Relaxed surfaces of Mn2Fe3Ge3 (Cmcm)

Miller indices refer to the conventional cell with roughly a = 12.4 Å, b = 7.2 Å, c = 5.0 Å. A slab's termination, or an adsorbate's site, needn't be the most stable one. Unless it was free, the lattice is the bulk crystal's, which may come from another functional.

A (001) slab (18 Fe, 18 Ge and 12 Mn atoms, net moment 84.9 μB), relaxed in r2SCAN:
48
Lattice="7.0935 0 0 3.4839 6.179 0 0 0 28.8338" pbc="T T F"
Fe 7.026 4.124 7.287
Ge 4.286 0.113 8.064
Ge 8.434 2.385 8.091
Ge 4.861 3.616 8.136
Mn 9.664 4.655 8.411
Mn 5.22 6.098 8.439
Fe 6.251 1.409 8.666
Fe 3.454 2.04 9.431
Fe 7.04 4.153 9.618
Mn 5.358 0.052 10.732
Ge 5.558 2.568 10.743
Ge 2.782 0.023 10.764
Mn 7.856 1.535 10.756
Ge 9.175 3.742 10.753
Fe 4.243 4.86 10.817
Fe 3.461 2.081 11.944
Fe 7.048 4.167 12.048
Fe 6.241 1.443 13.126
Ge 4.28 0.04 13.197
Ge 8.428 2.461 13.205
Ge 4.93 3.689 13.225
Mn 9.764 4.746 13.181
Mn 5.121 6.175 13.205
Fe 3.483 2.036 14.378
Fe 7.094 4.143 14.456
Mn 5.457 0.004 15.629
Ge 5.647 2.49 15.609
Ge 2.149 3.718 15.629
Ge 6.297 6.139 15.637
Mn 0.813 1.433 15.652
Fe 4.337 4.736 15.708
Fe 3.529 2.012 16.785
Fe 7.117 4.098 16.89
Fe 6.334 1.319 18.017
Ge 1.403 2.437 18.081
Ge 5.02 3.611 18.091
Mn 2.721 4.644 18.078
Mn 5.22 6.127 18.102
Ge 7.796 6.156 18.07
Fe 3.537 2.026 19.216
Fe 7.124 4.139 19.403
Fe 4.326 4.77 20.168
Mn 5.357 0.081 20.394
Mn 0.913 1.524 20.423
Ge 5.716 2.563 20.698
Ge 2.143 3.794 20.743
Ge 6.292 6.066 20.77
Fe 3.552 2.055 21.547

A (001) slab (18 Fe, 18 Ge and 12 Mn atoms, net moment 84.5 μB), relaxed in r2SCAN with the first 16 atoms held:
48
Lattice="7.0935 0 0 3.4839 6.179 0 0 0 27.621" pbc="T T F"
Mn 5.455 0.016 11.991
Mn 7.885 1.435 11.991
Ge 5.63 2.505 11.991
Ge 2.129 3.728 11.991
Fe 4.314 4.758 11.991
Ge 6.284 6.156 11.991
Fe 3.489 2.038 13.204
Fe 7.088 4.141 13.204
Ge 4.293 0.023 14.417
Fe 6.264 1.421 14.417
Ge 8.449 2.451 14.417
Ge 4.947 3.674 14.417
Mn 2.693 4.744 14.417
Mn 5.123 6.163 14.417
Fe 3.489 2.038 15.63
Fe 7.088 4.141 15.63
Ge 2.151 3.715 7.032
Ge 6.285 6.13 7.032
Ge 5.611 2.538 7.058
Mn 5.415 0.026 7.253
Mn 7.895 1.475 7.253
Fe 4.233 4.897 7.523
Fe 3.497 2.031 8.254
Fe 7.091 4.13 8.254
Ge 1.389 2.453 9.538
Ge 4.978 3.622 9.519
Ge 7.759 6.173 9.538
Fe 6.315 1.332 9.628
Mn 2.686 4.675 9.607
Mn 5.186 6.135 9.607
Fe 3.506 2.023 10.761
Fe 7.093 4.118 10.761
Ge 5.623 2.517 16.796
Ge 2.128 3.691 16.841
Ge 6.318 6.138 16.841
Mn 0.811 1.434 16.949
Mn 8.93 6.177 16.949
Fe 4.316 4.754 17
Fe 3.562 1.993 18.078
Fe 7.092 4.055 18.078
Fe 6.143 1.626 19.029
Mn 2.579 4.397 19.229
Mn 5.481 6.092 19.229
Ge 4.903 3.75 19.643
Ge 1.279 2.218 19.692
Ge 8.018 6.154 19.692
Fe 3.545 1.99 20.412
Fe 7.103 4.068 20.412

A (010) slab (18 Fe, 18 Ge and 12 Mn atoms, net moment 86.9 μB), relaxed in r2SCAN:
48
Lattice="4.8513 0 0 0 12.25 0 0 0 24.7269" pbc="T T F"
Ge 3.638 2.42 7.309
Ge 3.638 9.83 7.309
Fe 3.638 0 7.737
Mn 1.213 1.463 7.915
Mn 1.213 10.787 7.915
Ge 3.638 6.125 7.97
Fe 2.445 3.999 8.79
Fe 4.831 3.999 8.79
Fe 2.445 8.251 8.79
Fe 4.831 8.251 8.79
Ge 1.213 6.125 9.173
Mn 3.638 1.56 9.757
Mn 3.638 10.69 9.757
Ge 1.213 2.419 10.215
Ge 1.213 9.831 10.215
Fe 1.213 0 10.306
Fe 3.638 6.125 10.642
Ge 3.638 3.772 11.004
Ge 3.638 8.478 11.004
Mn 1.213 4.761 11.415
Mn 1.213 7.489 11.415
Ge 3.638 0 11.687
Fe 0 2.064 12.363
Fe 2.426 2.064 12.363
Fe 0 10.186 12.363
Fe 2.426 10.186 12.363
Ge 1.213 0 13.04
Mn 3.638 4.761 13.312
Mn 3.638 7.489 13.312
Ge 1.213 3.772 13.723
Ge 1.213 8.478 13.723
Fe 1.213 6.125 14.085
Fe 3.638 0 14.421
Ge 3.638 2.419 14.512
Ge 3.638 9.831 14.512
Mn 1.213 1.56 14.97
Mn 1.213 10.69 14.97
Ge 3.638 6.125 15.554
Fe 0.02 3.999 15.937
Fe 2.406 3.999 15.937
Fe 0.02 8.251 15.937
Fe 2.406 8.251 15.937
Mn 3.638 1.463 16.812
Ge 1.213 6.125 16.756
Mn 3.638 10.787 16.812
Fe 1.213 0 16.99
Ge 1.213 2.42 17.418
Ge 1.213 9.83 17.418

A (110) slab (12 Fe, 12 Ge and 8 Mn atoms, net moment 57.8 μB), relaxed in r2SCAN:
32
Lattice="4.8513 0 0 0 7.0935 0 0 0 25.4682" pbc="T T F"
Ge 3.638 1.557 7.006
Ge 1.213 5.626 6.984
Fe 0.011 3.585 7.666
Fe 2.415 3.585 7.666
Mn 1.213 0.928 7.901
Fe 3.638 6.34 8.099
Mn 3.638 1.721 9.626
Ge 1.213 2.783 9.648
Ge 3.638 4.404 9.62
Mn 1.213 5.536 9.566
Fe 1.213 0.814 11.052
Mn 3.638 6.322 11.179
Fe 2.428 3.608 11.681
Fe 4.849 3.608 11.681
Ge 3.638 1.484 12.139
Ge 1.213 5.734 12.065
Ge 1.213 2.126 13.329
Ge 3.638 4.969 13.403
Fe 0.002 0.002 13.787
Fe 2.424 0.002 13.787
Mn 1.213 4.381 14.289
Fe 3.638 2.795 14.416
Ge 3.638 0.827 15.82
Mn 1.213 1.888 15.842
Ge 1.213 6.299 15.848
Mn 3.638 5.167 15.902
Fe 1.213 4.363 17.369
Mn 3.638 2.682 17.568
Fe 2.436 0.024 17.802
Fe 4.841 0.024 17.802
Ge 1.213 2.052 18.462
Ge 3.638 5.077 18.485

A (100) slab (12 Fe, 12 Ge and 8 Mn atoms, net moment 58.6 μB), relaxed in r2SCAN:
32
Lattice="4.8513 0 0 0 7.1561 0 0 0 25.2175" pbc="T T F"
Ge 3.638 2.049 6.961
Ge 1.213 5.107 6.961
Fe 0 0 7.602
Fe 2.426 0 7.602
Mn 1.213 2.73 7.94
Mn 3.638 4.426 7.94
Fe 3.638 1.718 9.512
Fe 1.213 5.438 9.512
Ge 1.213 0.814 9.558
Ge 3.638 6.342 9.558
Mn 1.213 2.766 10.993
Mn 3.638 4.39 10.993
Fe 0 0 11.612
Fe 2.426 0 11.612
Ge 3.638 2.134 11.927
Ge 1.213 5.022 11.927
Ge 1.213 1.444 13.29
Ge 3.638 5.712 13.29
Fe 0 3.578 13.605
Fe 2.426 3.578 13.605
Mn 3.638 0.812 14.224
Mn 1.213 6.344 14.224
Fe 1.213 1.86 15.706
Ge 3.638 2.764 15.659
Ge 1.213 4.392 15.659
Fe 3.638 5.296 15.706
Mn 3.638 0.848 17.278
Mn 1.213 6.308 17.278
Fe 0 3.578 17.615
Fe 2.426 3.578 17.615
Ge 1.213 1.529 18.256
Ge 3.638 5.627 18.256
